Relaxed surfaces of SrY2Al2O7 (I4/mmm)

Miller indices refer to the conventional cell with roughly a = 3.7 Å, c = 19.4 Å. A slab's termination, or an adsorbate's site, needn't be the most stable one. Unless it was free, the lattice is the bulk crystal's, which may come from another functional.

A (001) slab (4 Al, 14 O, 2 Sr and 4 Y atoms), relaxed in r2SCAN+rVV10 with the first 11 atoms held:
24
Lattice="3.6846 0 0 0 3.6846 0 0 0 32.9841" pbc="T T F"
Y 0 0 12.022
O 1.842 0 13.506
O 0 1.842 13.506
Al 1.842 1.842 13.688
Sr 0 0 15.558
O 1.842 1.842 15.558
Al 1.842 1.842 17.427
O 1.842 0 17.609
O 0 1.842 17.609
Y 0 0 19.093
O 1.842 1.842 19.54
Al 0 0 7.916
O 1.842 0 7.9
O 0 1.842 7.9
Y 1.842 1.842 9.317
O 0 0 9.815
O 1.842 1.842 11.562
O 0 0 21.298
Y 1.842 1.842 21.745
O 1.842 0 23.242
O 0 1.842 23.242
Al 0 0 23.46
Sr 1.842 1.842 25.242
O 0 0 25.327

A (101) slab (12 Al, 42 O, 6 Sr and 12 Y atoms), relaxed in r2SCAN+rVV10 with the first 26 atoms held:
72
Lattice="7.3691 0 0 -1.8423 9.8995 0 0 0 26.2606" pbc="T T F"
Sr 0 8.871 11.32
Sr 3.685 8.871 11.32
O 0 0.988 11.702
O 3.685 0.988 11.702
Y 1.842 2.445 11.978
Y 5.527 2.445 11.978
O 1.842 4.615 12.389
O 5.527 4.615 12.389
O 0 6.512 12.748
O 3.685 6.512 12.748
Al 1.842 6.692 12.782
Al 5.527 6.692 12.782
O 1.842 8.528 13.13
O 5.527 8.528 13.13
Al 0 0.465 13.478
Al 3.685 0.465 13.478
O 1.842 0.645 13.512
O 5.527 0.645 13.512
O 0 2.542 13.872
O 3.685 2.542 13.872
Y 0 4.712 14.282
Y 3.685 4.712 14.282
O 1.842 6.169 14.559
O 5.527 6.169 14.559
Sr 0 8.185 14.94
Sr 3.685 8.185 14.94
Sr -0.002 9.678 7.823
O 0.074 1.974 8.033
O 3.609 1.969 8.026
Y 5.525 3.074 8.545
Y 1.842 3.192 8.692
O -0.025 7.324 8.801
O 3.699 7.195 9.044
O 5.553 5.173 9.109
O 1.806 5.315 9.071
Al 1.865 7.297 9.203
Al 5.505 7.341 9.208
O 1.797 9.198 9.35
O 5.566 9.218 9.365
Al -0.025 1.111 9.807
Al 3.71 1.097 9.798
O 1.845 1.247 9.878
O 5.524 1.354 9.91
O 3.616 3.217 10.343
O 0.07 3.203 10.361
Y -0.012 5.397 10.638
Y 3.701 5.411 10.632
O 1.798 6.98 10.963
O 5.57 6.965 10.956
O 3.729 0.177 15.297
O 7.326 0.191 15.305
Y 1.826 1.746 15.629
Y 5.539 1.759 15.622
O 1.91 3.94 15.918
O 5.457 3.953 15.9
O 0.002 5.803 16.351
O 3.682 5.91 16.383
Al 5.552 6.046 16.454
Al 1.817 6.06 16.463
O 5.487 7.839 16.896
O 1.888 7.858 16.911
Al 5.549 9.715 17.052
Al 1.819 9.759 17.057
O 3.721 1.842 17.19
O -0.026 1.984 17.152
O -0.015 9.862 17.216
O 3.709 9.732 17.46
Y 3.685 3.964 17.569
Y 0.002 4.082 17.716
O 1.918 5.188 18.235
O 5.453 5.183 18.227
Sr 3.687 7.378 18.437

A (100) slab (12 Al, 42 O, 6 Sr and 12 Y atoms), relaxed in r2SCAN+rVV10:
72
Lattice="3.6846 0 0 0 19.4531 0 0 0 24.6114" pbc="T T F"
O 1.842 2.099 7.521
O 1.842 17.354 7.521
O 0 0 7.578
O 1.842 7.619 7.591
O 1.842 11.834 7.591
Al 0 1.778 7.658
Al 0 17.675 7.658
Sr 0 9.727 7.811
O 0 4.148 8.04
Y 0 6.229 7.984
Y 0 13.224 7.984
O 0 15.305 8.04
Y 1.842 3.552 9.348
Y 1.842 15.901 9.348
Sr 1.842 0 9.382
O 0 1.99 9.463
O 1.842 9.727 9.459
O 0 17.463 9.463
O 1.842 5.855 9.592
O 0 7.775 9.596
Al 1.842 7.869 9.613
Al 1.842 11.584 9.613
O 0 11.678 9.596
O 1.842 13.598 9.592
O 0 0 11.313
Al 0 1.853 11.291
O 1.842 2.067 11.291
O 1.842 17.386 11.291
Al 0 17.601 11.291
O 1.842 7.756 11.444
O 1.842 11.697 11.444
O 0 3.987 11.463
Y 0 6.194 11.537
Sr 0 9.727 11.517
Y 0 13.259 11.537
O 0 15.466 11.463
Sr 1.842 0 13.095
Y 1.842 3.532 13.074
O 1.842 5.739 13.149
O 1.842 13.714 13.149
Y 1.842 15.921 13.074
O 0 1.971 13.167
O 0 17.482 13.167
O 0 7.659 13.321
Al 1.842 7.874 13.32
O 1.842 9.727 13.298
Al 1.842 11.579 13.32
O 0 11.794 13.321
Al 0 1.858 14.998
O 1.842 1.951 15.016
O 0 3.871 15.019
O 0 15.582 15.019
O 1.842 17.502 15.016
Al 0 17.596 14.998
O 1.842 7.736 15.149
O 1.842 11.717 15.149
O 0 0 15.152
Sr 0 9.727 15.23
Y 0 6.174 15.263
Y 0 13.279 15.263
Y 1.842 3.498 16.628
O 1.842 5.578 16.571
O 1.842 13.875 16.571
Y 1.842 15.955 16.628
Sr 1.842 0 16.801
O 0 2.108 17.02
Al 1.842 7.949 16.953
O 1.842 9.727 17.033
Al 1.842 11.504 16.953
O 0 17.346 17.02
O 0 7.627 17.091
O 0 11.826 17.091

A (110) slab (8 Al, 28 O, 4 Sr and 8 Y atoms), relaxed in r2SCAN+rVV10 with the first 20 atoms held:
48
Lattice="5.2107 0 0 -2.6054 9.7266 0 0 0 25.8215" pbc="T T F"
Sr 0 0 11.608
O 2.605 0 11.608
Al 2.605 1.869 11.608
Y 0 3.535 11.608
O 2.605 3.983 11.608
O 0 5.744 11.608
Y 2.605 6.191 11.608
Al 0 7.858 11.608
O 1.303 2.052 12.911
O 3.908 2.052 12.911
O -1.303 7.675 12.911
O 1.303 7.675 12.911
O 0 0 14.213
Sr 2.605 0 14.213
Al 0 1.869 14.213
Y 2.605 3.535 14.213
O 0 3.983 14.213
O 2.605 5.744 14.213
Y 0 6.191 14.213
Al 2.605 7.858 14.213
O 1.574 2.152 7.923
O -1.031 7.575 7.923
Sr 2.603 0 8.736
O 5.199 0 8.869
Al 0.186 1.878 9.027
Al 2.792 7.849 9.027
Y 2.597 3.592 9.124
O -0.223 3.911 9.124
O 2.382 5.815 9.124
Y -0.008 6.134 9.124
O 3.855 1.949 10.154
O 1.25 7.777 10.154
O 1.249 2.07 10.438
O -1.356 7.656 10.438
O 3.854 2.07 15.384
O 1.249 7.656 15.384
O 1.25 1.949 15.667
O -1.355 7.777 15.667
Y -0.008 3.592 16.697
O 2.382 3.911 16.697
O -0.223 5.815 16.697
Y 2.597 6.134 16.697
Al 2.792 1.878 16.794
Al 0.186 7.849 16.794
O 2.593 0 16.952
Sr 5.208 0 17.085
O 4.18 2.152 17.899
O 1.574 7.575 17.899

A (001) slab (6 Al, 21 O, 3 Sr and 6 Y atoms), relaxed in r2SCAN+rVV10 with the first 15 atoms held:
36
Lattice="3.6846 0 0 0 3.6846 0 0 0 42.7107" pbc="T T F"
Sr 0 0 15.558
O 1.842 1.842 15.558
Al 1.842 1.842 17.427
O 1.842 0 17.609
O 0 1.842 17.609
Y 0 0 19.093
O 1.842 1.842 19.54
O 0 0 21.301
Y 1.842 1.842 21.749
O 1.842 0 23.232
O 0 1.842 23.232
Al 0 0 23.415
O 0 0 25.284
Sr 1.842 1.842 25.284
Al 0 0 27.153
Al 0 0 7.922
O 1.842 0 7.905
O 0 1.842 7.905
Y 1.842 1.842 9.322
O 0 0 9.821
O 1.842 1.842 11.567
Y 0 0 12.027
O 1.842 0 13.506
O 0 1.842 13.506
Al 1.842 1.842 13.684
O 1.842 0 27.337
O 0 1.842 27.337
Y 1.842 1.842 28.819
O 0 0 29.269
O 1.842 1.842 31.024
Y 0 0 31.472
O 1.842 0 32.969
O 0 1.842 32.969
Al 1.842 1.842 33.186
Sr 0 0 34.97
O 1.842 1.842 35.055
